Relaxed point defects in Cd3ZnTe4 (I-42m)

Each is one defect in a periodic cell, named by the atoms that it adds and removes. Nearby atoms may have rearranged, and its site needn't be the most stable one. Unless it was free, the lattice is the bulk crystal's, which may come from another functional.

Ge in place of one Te atom (Cd18GeTe23Zn6, charge +2), relaxed in r2SCAN+rVV10:
48
Lattice="3.2043 -9.6129 -6.395 3.2043 9.6129 -6.395 9.6129 -3.2043 6.395" pbc="T T T"
Cd 9.565 -0.404 -9.901
Cd 6.264 2.704 -9.81
Cd 6.393 -3.315 -9.529
Te 5.027 4.697 -8.143
Te 11.173 -1.574 -7.984
Te 7.956 -4.968 -7.914
Te 4.791 -1.671 -7.88
Zn 12.645 0.008 -6.45
Cd 3.268 3.302 -6.464
Zn 6.383 6.248 -6.48
Cd 9.588 -3.284 -6.383
Zn 6.375 -6.314 -6.314
Cd 3.097 -3.252 -6.181
Zn 5.974 -0.378 -6.013
Te 14.068 -1.713 -5.028
Te 11.158 1.597 -5.017
Te 7.944 4.768 -4.991
Te 4.694 7.728 -5.047
Te 11.273 -4.947 -4.857
Te 8.018 -1.438 -4.899
Te 4.824 1.567 -4.829
Te 5.024 -4.836 -4.577
Te 7.679 -7.727 -4.441
Cd 12.812 3.07 -3.267
Cd 9.634 0.126 -3.17
Cd 6.467 3.173 -3.216
Cd 9.52 6.293 -3.231
Cd 12.699 -3.279 -3.107
Cd 6.581 -2.992 -3.055
Cd 9.719 -6.302 -2.982
Cd 3.198 0.11 -3.043
Ge 5.567 -7.061 -2.711
Te 11.09 4.594 -1.626
Te 11.178 -1.567 -1.52
Te 11.144 -8.123 -1.404
Te 8.349 -4.424 -1.436
Te 4.696 -1.646 -1.431
Te 1.655 1.72 -1.359
Te 8.057 1.697 -1.444
Cd 6.518 -6.233 -0.334
Cd 6.634 -0.23 -0.058
Cd 12.685 6.341 -0.121
Zn 9.656 3.184 0.056
Zn 9.8 -3.008 0.189
Te 11.152 1.631 1.544
Te 11.169 -4.667 1.702
Te 8.13 -1.683 1.746
Cd 9.674 0.058 3.314

Ge in place of one Te atom (Cd18GeTe23Zn6, charge +4), relaxed in r2SCAN+rVV10:
48
Lattice="3.2043 -9.6129 -6.395 3.2043 9.6129 -6.395 9.6129 -3.2043 6.395" pbc="T T T"
Cd 6.411 -3.322 -9.597
Te 4.899 -1.58 -7.973
Te 7.938 -4.932 -7.942
Te 11.194 -1.513 -7.819
Te 4.901 4.804 -7.835
Zn 6.354 -6.443 -6.578
Cd 9.541 -3.295 -6.372
Zn 12.791 -0.033 -6.368
Zn 6.388 6.396 -6.376
Zn 6.003 -0.386 -6.005
Te 7.923 -7.822 -4.856
Te 5.004 -4.868 -4.852
Te 11.307 -4.852 -4.855
Te 14.266 -1.626 -4.874
Te 4.824 1.543 -4.853
Te 4.778 7.87 -4.904
Te 7.979 -1.513 -4.846
Te 11.304 1.445 -4.791
Te 7.843 4.89 -4.793
Cd 6.756 -10.035 -3.59
Cd 2.786 -6.038 -3.607
Cd 9.849 -6.463 -3.17
Cd 3.139 0.019 -3.217
Cd 6.398 3.113 -3.16
Cd 12.758 -3.21 -3.111
Cd 6.381 -2.992 -3.118
Cd 9.54 0.052 -3.109
Cd 12.783 3.119 -3.054
Ge 6.272 -6.556 -2.977
Cd 9.498 6.365 -3.046
Te 8.08 -4.766 -1.635
Te 11.162 -8.216 -1.489
Te 11.044 -1.715 -1.521
Te 4.626 -1.63 -1.476
Te 1.606 1.638 -1.545
Te 11.101 4.698 -1.5
Te 8.083 1.729 -1.442
Cd 12.624 -6.26 -0.171
Cd 6.587 -0.176 -0.139
Cd 12.716 -0.057 -0.014
Cd 12.773 6.391 -0.034
Zn 9.64 3.222 0.082
Zn 9.695 -3.121 0.179
Cd 6.783 -6.024 0.524
Te 11.121 1.646 1.535
Te 11.066 -4.812 1.608
Te 7.995 -1.781 1.625
Cd 9.62 -0.044 3.136

Ge in place of one Te atom (Cd18GeTe23Zn6, charge +1, atomic moments summing to 0.6 μB), relaxed in r2SCAN+rVV10:
48
Lattice="3.2043 -9.6129 -6.395 3.2043 9.6129 -6.395 9.6129 -3.2043 6.395" pbc="T T T"
Cd 9.339 0.046 -9.729
Cd 6.454 2.898 -9.708
Cd 6.43 -3.111 -9.642
Te 5.337 -1.051 -8.057
Ge 7.33 0.915 -8.133
Te 11.132 -1.419 -8.043
Te 4.992 4.72 -8.028
Te 7.894 -4.779 -7.89
Zn 6.426 -6.388 -6.433
Cd 9.644 -3.151 -6.394
Cd 3.278 3.237 -6.35
Zn 6.766 0.29 -5.923
Te 14.244 -1.512 -5.075
Te 4.863 7.861 -5.075
Te 11.317 -4.846 -4.871
Te 7.862 -7.922 -4.842
Te 4.903 -4.949 -4.809
Te 11.3 1.414 -4.826
Te 7.843 4.871 -4.829
Te 8.014 -1.596 -4.689
Te 4.87 1.567 -4.709
Cd 9.595 -6.37 -3.274
Cd 12.876 -3.161 -3.247
Cd 12.853 3.121 -3.162
Cd 9.536 6.461 -3.197
Cd 6.357 -3.22 -3.13
Cd 3.203 -0.01 -3.114
Cd 9.64 -0.045 -3.026
Cd 6.373 3.229 -3.042
Te 11.137 -8.058 -1.634
Te 11.086 4.693 -1.617
Te 8.111 -4.736 -1.525
Te 4.751 -1.672 -1.489
Te 11.244 -1.709 -1.454
Te 1.667 1.707 -1.524
Te 8.084 1.681 -1.46
Zn 9.548 -9.576 -0.18
Zn 3.214 -3.284 -0.125
Zn 9.623 -3.182 -0.009
Zn 9.628 3.219 0.016
Cd 6.397 0.016 0.072
Cd 12.585 -6.657 0.281
Cd 6.7 -6.139 0.406
Te 8.092 -1.694 1.548
Te 11.172 1.718 1.532
Te 11.123 -4.705 1.582
Cd 9.665 0 3.149
Cd 9.554 -3.228 6.29

Ge in place of one Te atom (Cd18GeTe23Zn6, charge +3, atomic moments summing to 0.5 μB), relaxed in r2SCAN+rVV10:
48
Lattice="3.2043 -9.6129 -6.395 3.2043 9.6129 -6.395 9.6129 -3.2043 6.395" pbc="T T T"
Cd 6.14 3.125 -9.828
Cd 6.418 -3.35 -9.54
Te 4.919 4.806 -8.011
Te 7.958 -4.998 -7.913
Te 4.838 -1.653 -7.928
Te 11.277 -1.663 -7.869
Zn 6.322 -6.346 -6.405
Cd 9.564 -3.334 -6.358
Zn 12.744 -0.039 -6.396
Zn 6.384 6.301 -6.425
Zn 5.991 -0.407 -6.019
Te 11.193 1.528 -4.987
Te 4.752 7.771 -4.957
Te 14.194 -1.703 -4.939
Te 8.014 -1.477 -4.891
Te 4.831 1.543 -4.864
Te 7.898 4.788 -4.916
Te 11.28 -4.953 -4.837
Te 4.958 -4.766 -4.736
Te 7.535 -7.679 -4.401
Cd 6.688 -10.187 -3.543
Cd 12.764 3.103 -3.25
Cd 9.611 0.094 -3.166
Cd 6.433 3.115 -3.201
Cd 9.569 6.248 -3.177
Cd 12.717 -3.271 -3.111
Cd 6.525 -3.005 -3.076
Cd 3.192 0.084 -3.115
Cd 9.725 -6.379 -3.034
Ge 5.587 -6.741 -2.762
Te 8.301 -4.494 -1.497
Te 4.665 -1.654 -1.456
Te 11.131 -1.622 -1.53
Te 8.081 1.702 -1.455
Te 11.123 4.601 -1.548
Te 11.14 -8.167 -1.442
Te 1.643 1.682 -1.433
Cd 6.703 -0.304 -0.181
Cd 6.589 -6.152 -0.07
Cd 12.757 6.339 -0.078
Cd 12.619 -6.33 0.042
Cd 12.809 0.027 -0.048
Zn 9.649 3.179 0.08
Zn 9.734 -3.053 0.163
Te 11.15 1.626 1.548
Te 11.117 -4.681 1.675
Te 8.092 -1.717 1.717
Cd 9.661 0.026 3.257

Ge in place of one Te atom (Cd48GeTe63Zn16, charge -2), relaxed in r2SCAN+rVV10:
128
Lattice="0 -12.8172 -12.7899 -12.8172 0 -12.7899 12.8172 0 -12.7899" pbc="T T T"
Cd -0.004 -12.812 -38.298
Cd -3.15 -12.804 -35.186
Cd 2.992 -12.638 -34.99
Cd 0.171 -9.808 -34.989
Ge 1.479 -11.326 -33.47
Cd 3.013 -9.803 -32.172
Zn 0.14 -12.682 -32.109
Cd -3.142 -9.6 -31.969
Zn -0.004 -6.443 -31.977
Te 4.885 -11.264 -30.47
Te 1.555 -7.93 -30.469
Te -1.513 -11.322 -30.449
Cd -3.196 -12.787 -28.781
Cd 3.218 -12.815 -28.834
Cd 0.004 -9.598 -28.836
Cd 6.397 -9.636 -28.794
Cd 3.18 -6.416 -28.789
Te -4.734 -11.134 -27.104
Te 1.681 -11.136 -27.138
Te 8.084 -11.135 -27.117
Te -1.673 -8.092 -27.119
Te 4.735 -8.082 -27.12
Te 1.677 -4.728 -27.117
Cd -6.43 -12.791 -25.552
Cd 0.007 -12.808 -25.595
Zn -3.205 -9.603 -25.587
Zn 3.2 -9.615 -25.606
Zn 9.618 -9.63 -25.58
Cd -6.411 -6.409 -25.567
Cd -0.008 -6.401 -25.578
Cd 6.403 -6.408 -25.568
Zn 3.182 -3.195 -25.578
Zn -9.611 -9.604 -25.543
Te -1.681 -11.136 -24.052
Te 4.726 -11.126 -24.054
Te 1.689 -8.09 -24.055
Te 8.094 -8.085 -24.056
Te 4.727 -4.718 -24.054
Te -8.125 -11.167 -24.034
Te 11.145 -11.081 -24.044
Te -4.731 -8.101 -24.043
Te -1.679 -4.717 -24.049
Te 1.726 -1.669 -24.046
Cd -3.222 -12.811 -22.38
Cd -6.472 -9.611 -22.385
Cd -0.002 -9.606 -22.387
Cd 6.426 -9.614 -22.379
Cd -9.607 -6.469 -22.382
Cd -3.209 -6.403 -22.393
Cd 3.198 -6.388 -22.381
Cd 9.626 -6.416 -22.36
Cd 6.394 -3.185 -22.357
Cd 0.005 -3.142 -22.394
Te 11.316 -7.938 -20.756
Te 4.867 -1.496 -20.758
Te -4.9 -11.29 -20.723
Te 1.527 -11.289 -20.721
Te 7.955 -11.284 -20.722
Te -7.95 -7.952 -20.676
Te -1.526 -7.931 -20.718
Te 4.883 -7.931 -20.726
Te -4.886 -4.885 -20.721
Te 1.526 -4.86 -20.724
Te 7.931 -4.881 -20.723
Te -1.524 -1.518 -20.7
Zn 6.427 -12.803 -19.199
Cd -3.223 -9.617 -19.185
Cd 3.208 -9.605 -19.172
Zn -6.421 -6.42 -19.209
Zn 0.008 -6.389 -19.199
Zn 6.413 -6.403 -19.188
Cd -9.615 -3.216 -19.183
Cd -3.196 -3.191 -19.203
Cd 9.607 -3.208 -19.172
Cd 3.214 -3.145 -19.181
Zn 6.367 -0.008 -19.189
Te -1.522 -11.292 -17.657
Te 4.89 -11.297 -17.655
Te -4.889 -7.923 -17.654
Te 1.517 -7.923 -17.655
Te 7.934 -7.933 -17.666
Te -7.923 -4.888 -17.654
Te -1.521 -4.885 -17.656
Te 4.882 -4.883 -17.667
Te 11.298 -4.886 -17.661
Te -4.886 -1.516 -17.655
Te 1.494 -1.517 -17.658
Te 7.927 -1.518 -17.661
Cd 3.198 -12.807 -15.969
Cd 0.004 -9.614 -15.974
Cd 6.416 -9.601 -15.983
Cd -3.201 -6.408 -15.991
Cd 3.212 -6.398 -15.982
Cd 9.614 -6.409 -15.99
Cd -6.411 -3.195 -15.993
Cd 0.022 -3.196 -15.992
Cd 6.405 -3.201 -15.992
Cd 12.806 -3.204 -15.982
Cd 9.605 -0.005 -15.983
Te 1.676 -11.134 -14.309
Te -1.682 -8.083 -14.323
Te 4.727 -8.087 -14.323
Te -4.731 -4.728 -14.327
Te 1.68 -4.73 -14.315
Te 8.085 -4.729 -14.325
Te -8.087 -1.679 -14.323
Te -1.682 -1.68 -14.327
Te 4.724 -1.673 -14.328
Te 11.143 -1.667 -14.316
Cd 0.019 -6.423 -12.761
Zn -3.204 -3.199 -12.795
Zn 3.212 -3.204 -12.796
Zn 9.614 -3.201 -12.796
Cd 6.412 -0.004 -12.788
Te -1.688 -4.722 -11.266
Te 4.716 -4.728 -11.252
Te -4.728 -1.684 -11.267
Te 1.68 -1.68 -11.264
Te 8.098 -1.676 -11.259
Te 1.649 -8.115 -11.244
Cd 0.005 -3.219 -9.588
Cd 6.413 -3.206 -9.601
Cd 3.209 0.001 -9.599
Te 1.53 -4.894 -7.932
Te -1.526 -1.523 -7.936
Te 4.887 -1.52 -7.928
Zn -0.002 -0.001 -6.399
Te 1.524 -1.518 -4.864

Ge in place of one Te atom (Cd48GeTe63Zn16, atomic moments summing to 1.1 μB), loosely relaxed in r2SCAN+rVV10:
128
Lattice="0 -12.8172 -12.7899 -12.8172 0 -12.7899 12.8172 0 -12.7899" pbc="T T T"
Ge 1.432 -11.393 -33.422
Zn -0.02 -12.722 -32.059
Zn 0.022 -6.45 -31.965
Cd -3.204 -9.63 -31.939
Te 4.859 -11.292 -30.494
Te 1.576 -8.018 -30.53
Te -1.563 -11.335 -30.415
Cd 0.011 -9.626 -28.828
Cd 6.388 -9.617 -28.788
Cd 3.191 -6.446 -28.796
Te 1.671 -11.152 -27.136
Te -4.744 -11.139 -27.103
Te 8.086 -11.136 -27.118
Te -1.652 -8.091 -27.148
Te 4.725 -8.094 -27.109
Te 1.687 -4.736 -27.121
Zn -3.184 -9.606 -25.618
Zn 3.184 -9.635 -25.605
Zn 9.63 -9.631 -25.563
Cd -6.407 -6.408 -25.57
Cd 0.006 -6.414 -25.575
Cd 6.403 -6.414 -25.554
Zn 3.183 -3.184 -25.557
Cd 0.02 -0.027 -25.548
Te -8.062 -11.102 -24.083
Te -1.685 -11.135 -24.062
Te 4.718 -11.135 -24.059
Te -4.691 -8.079 -24.077
Te 1.687 -8.101 -24.058
Te -1.668 -4.714 -24.058
Te 11.166 -11.155 -24.016
Te 8.1 -8.105 -24.045
Te 4.718 -4.718 -24.045
Te 1.726 -1.622 -23.972
Cd -3.203 -12.811 -22.383
Cd -12.707 -9.675 -22.359
Cd -6.369 -9.598 -22.413
Cd -0.001 -9.617 -22.388
Cd 6.403 -9.623 -22.379
Cd -3.189 -6.398 -22.385
Cd 3.198 -6.408 -22.383
Cd 9.637 -6.446 -22.365
Cd 0.002 -3.187 -22.373
Cd 6.377 -3.183 -22.36
Cd -3.213 -0.028 -22.375
Cd -9.645 -12.574 -22.306
Te -7.909 -7.922 -20.767
Te -4.889 -11.297 -20.727
Te 1.525 -11.295 -20.724
Te 7.933 -11.296 -20.72
Te 11.336 -7.998 -20.716
Te -1.527 -7.941 -20.723
Te 4.88 -7.935 -20.725
Te -4.89 -4.894 -20.722
Te 1.526 -4.88 -20.719
Te 7.939 -4.887 -20.736
Te -1.554 -1.551 -20.698
Te 4.829 -1.477 -20.734
Cd -9.62 -9.723 -19.415
Cd -3.208 -9.623 -19.185
Cd 3.203 -9.615 -19.175
Zn -6.408 -6.414 -19.181
Zn 0 -6.411 -19.202
Zn 6.408 -6.404 -19.205
Cd 3.181 -3.175 -19.16
Cd 9.619 -3.217 -19.184
Zn 6.397 -0.012 -19.194
Cd -3.221 -3.227 -19.147
Te -1.52 -11.298 -17.662
Te 4.886 -11.303 -17.66
Te -4.887 -7.938 -17.653
Te 1.518 -7.931 -17.66
Te 7.927 -7.923 -17.668
Te -7.942 -4.901 -17.659
Te 4.884 -4.877 -17.677
Te 11.313 -4.908 -17.671
Te 1.457 -1.506 -17.679
Te 7.935 -1.523 -17.67
Te -1.523 -4.913 -17.647
Te -4.913 -1.535 -17.645
Cd 3.2 -12.815 -15.986
Cd 0.006 -9.619 -15.989
Cd 6.41 -9.615 -15.998
Cd -3.204 -6.425 -15.965
Cd 3.202 -6.399 -15.999
Cd 9.614 -6.407 -15.991
Cd -12.813 -3.213 -15.996
Cd -6.433 -3.217 -15.974
Cd -0.006 -3.215 -15.982
Cd 6.409 -3.205 -15.997
Cd -3.238 -0.028 -15.952
Cd 3.176 -0.01 -16.039
Te 4.719 -1.664 -14.358
Te 1.677 -11.142 -14.318
Te -1.672 -8.104 -14.306
Te 4.736 -8.074 -14.344
Te -4.739 -4.74 -14.317
Te 1.671 -4.744 -14.317
Te 8.089 -4.728 -14.334
Te -8.104 -1.683 -14.313
Te -1.688 -1.701 -14.306
Te 11.15 -1.679 -14.328
Zn 3.219 -9.602 -12.82
Cd -0.004 -6.421 -12.755
Zn -3.21 -3.222 -12.785
Zn 3.208 -3.194 -12.825
Zn 9.617 -3.206 -12.803
Cd -6.399 -0.028 -12.774
Cd 0 -0.003 -12.783
Cd 6.396 -0.001 -12.79
Te 1.715 -8.103 -11.254
Te 4.731 -4.705 -11.283
Te 1.684 -1.692 -11.271
Te 8.086 -1.687 -11.277
Te -1.683 -4.739 -11.243
Te -4.723 -1.698 -11.245
Cd 3.22 -6.379 -9.608
Cd 0.006 -3.205 -9.588
Cd 6.409 -3.202 -9.589
Cd 3.2 -0.004 -9.601
Te 1.52 -4.897 -7.932
Te -1.524 -1.526 -7.935
Te 4.877 -1.528 -7.932
Cd 3.196 -3.211 -6.396
Zn 0 -0.001 -6.405
Zn 6.408 -0.004 -6.406
Te 1.521 -1.522 -4.873
Cd -3.203 -0.001 -3.197

Ge in place of one Te atom (Cd48GeTe63Zn16, charge -1, atomic moments summing to 0.5 μB), relaxed in r2SCAN+rVV10:
128
Lattice="0 -12.8172 -12.7899 -12.8172 0 -12.7899 12.8172 0 -12.7899" pbc="T T T"
Cd 0.274 -9.963 -35.185
Ge 1.501 -11.304 -33.292
Zn 0.041 -12.701 -32.051
Cd 3.135 -9.774 -32.068
Zn -6.391 -12.813 -31.985
Zn 6.347 -12.814 -31.99
Cd -3.139 -9.604 -31.974
Zn 0.021 -6.493 -31.998
Te -1.542 -11.317 -30.404
Te 4.92 -11.274 -30.406
Te 1.58 -7.942 -30.446
Cd 0.014 -9.599 -28.81
Cd -3.199 -6.413 -28.782
Cd 3.197 -6.404 -28.753
Cd 6.427 -9.603 -28.746
Te -4.747 -11.134 -27.093
Te 1.681 -11.136 -27.122
Te 8.099 -11.147 -27.099
Te -1.672 -8.092 -27.118
Te 4.742 -8.072 -27.087
Te 1.672 -4.716 -27.097
Cd 0.006 -12.814 -25.576
Zn -3.201 -9.607 -25.587
Zn 3.202 -9.616 -25.593
Cd -6.407 -6.41 -25.57
Cd -0.006 -6.409 -25.566
Zn 3.183 -3.177 -25.557
Cd 6.415 -6.397 -25.524
Te 11.137 -11.16 -24.071
Te -8.089 -11.099 -24.072
Te -1.682 -4.713 -24.051
Te -1.684 -11.134 -24.049
Te 4.726 -11.132 -24.048
Te -4.722 -8.092 -24.049
Te 1.687 -8.091 -24.049
Te 8.113 -8.095 -24.03
Te 4.72 -4.697 -24.028
Te 1.678 -1.643 -24.035
Cd -3.214 -12.807 -22.372
Cd -9.896 -12.471 -22.379
Cd -6.428 -9.588 -22.367
Cd -0.002 -9.609 -22.379
Cd 6.421 -9.623 -22.371
Cd -9.594 -6.445 -22.371
Cd -3.203 -6.401 -22.386
Cd 3.194 -6.394 -22.375
Cd -6.408 -3.208 -22.382
Cd -0.012 -3.169 -22.374
Cd -3.188 -0.017 -22.38
Cd 9.69 -6.488 -22.312
Cd 6.336 -3.129 -22.309
Te 11.448 -8.089 -20.792
Te 7.939 -4.883 -20.756
Te 4.741 -1.368 -20.79
Te -4.899 -11.289 -20.716
Te 1.528 -11.29 -20.716
Te 7.957 -11.29 -20.712
Te -7.939 -7.948 -20.671
Te -1.526 -7.929 -20.716
Te 4.887 -7.929 -20.724
Te -4.884 -4.885 -20.716
Te 1.527 -4.856 -20.716
Te -1.535 -1.523 -20.688
Cd -3.218 -9.612 -19.179
Cd 3.211 -9.605 -19.173
Zn -6.412 -6.412 -19.19
Zn 0.008 -6.39 -19.2
Zn 6.424 -6.389 -19.208
Cd -9.611 -3.222 -19.177
Cd -3.206 -3.206 -19.172
Cd 9.609 -3.224 -19.18
Cd 3.198 -3.121 -19.187
Te -1.524 -11.295 -17.66
Te 4.891 -11.302 -17.66
Te 1.518 -7.923 -17.66
Te 7.95 -7.926 -17.691
Te 4.884 -4.854 -17.7
Te 11.306 -4.934 -17.699
Te 7.906 -1.526 -17.693
Te -4.881 -7.921 -17.644
Te -7.926 -4.89 -17.641
Te -1.516 -4.889 -17.647
Te -4.89 -1.521 -17.643
Te 1.477 -1.503 -17.648
Cd 3.2 -12.813 -15.98
Cd 0.004 -9.616 -15.984
Cd 6.435 -9.611 -16.016
Cd -3.198 -6.405 -15.974
Cd 3.207 -6.372 -16.018
Cd -6.41 -3.204 -15.977
Cd 0.012 -3.204 -15.973
Cd 6.404 -3.201 -15.995
Cd 12.813 -3.24 -16.022
Cd 3.204 -0.001 -16.015
Cd 9.583 -0.003 -16.015
Cd -3.217 -0.003 -15.949
Te 4.75 -8.061 -14.376
Te 11.117 -1.707 -14.377
Te 1.679 -11.137 -14.319
Te -1.672 -8.088 -14.315
Te -4.729 -4.729 -14.305
Te 1.678 -4.744 -14.307
Te 8.083 -4.735 -14.337
Te -8.092 -1.677 -14.313
Te -1.684 -1.694 -14.298
Te 4.721 -1.681 -14.329
Zn -3.192 -9.619 -12.784
Zn 3.238 -9.574 -12.832
Zn -3.203 -3.217 -12.758
Zn 3.208 -3.21 -12.794
Zn 9.608 -3.21 -12.808
Cd -6.416 -0.009 -12.753
Cd 6.402 -0.007 -12.781
Cd 12.788 -0.041 -12.817
Cd 0.008 -6.431 -12.742
Te 1.703 -8.125 -11.257
Te 4.723 -4.734 -11.256
Te 1.685 -1.688 -11.258
Te 8.093 -1.691 -11.267
Te -1.683 -4.747 -11.228
Te -4.736 -1.694 -11.232
Cd 0.012 -3.216 -9.577
Cd 3.208 -0.002 -9.59
Te 1.534 -4.906 -7.928
Te -1.527 -1.528 -7.928
Te 4.888 -1.527 -7.924
Zn -0.002 -0.003 -6.4
Te 1.524 -1.526 -4.87
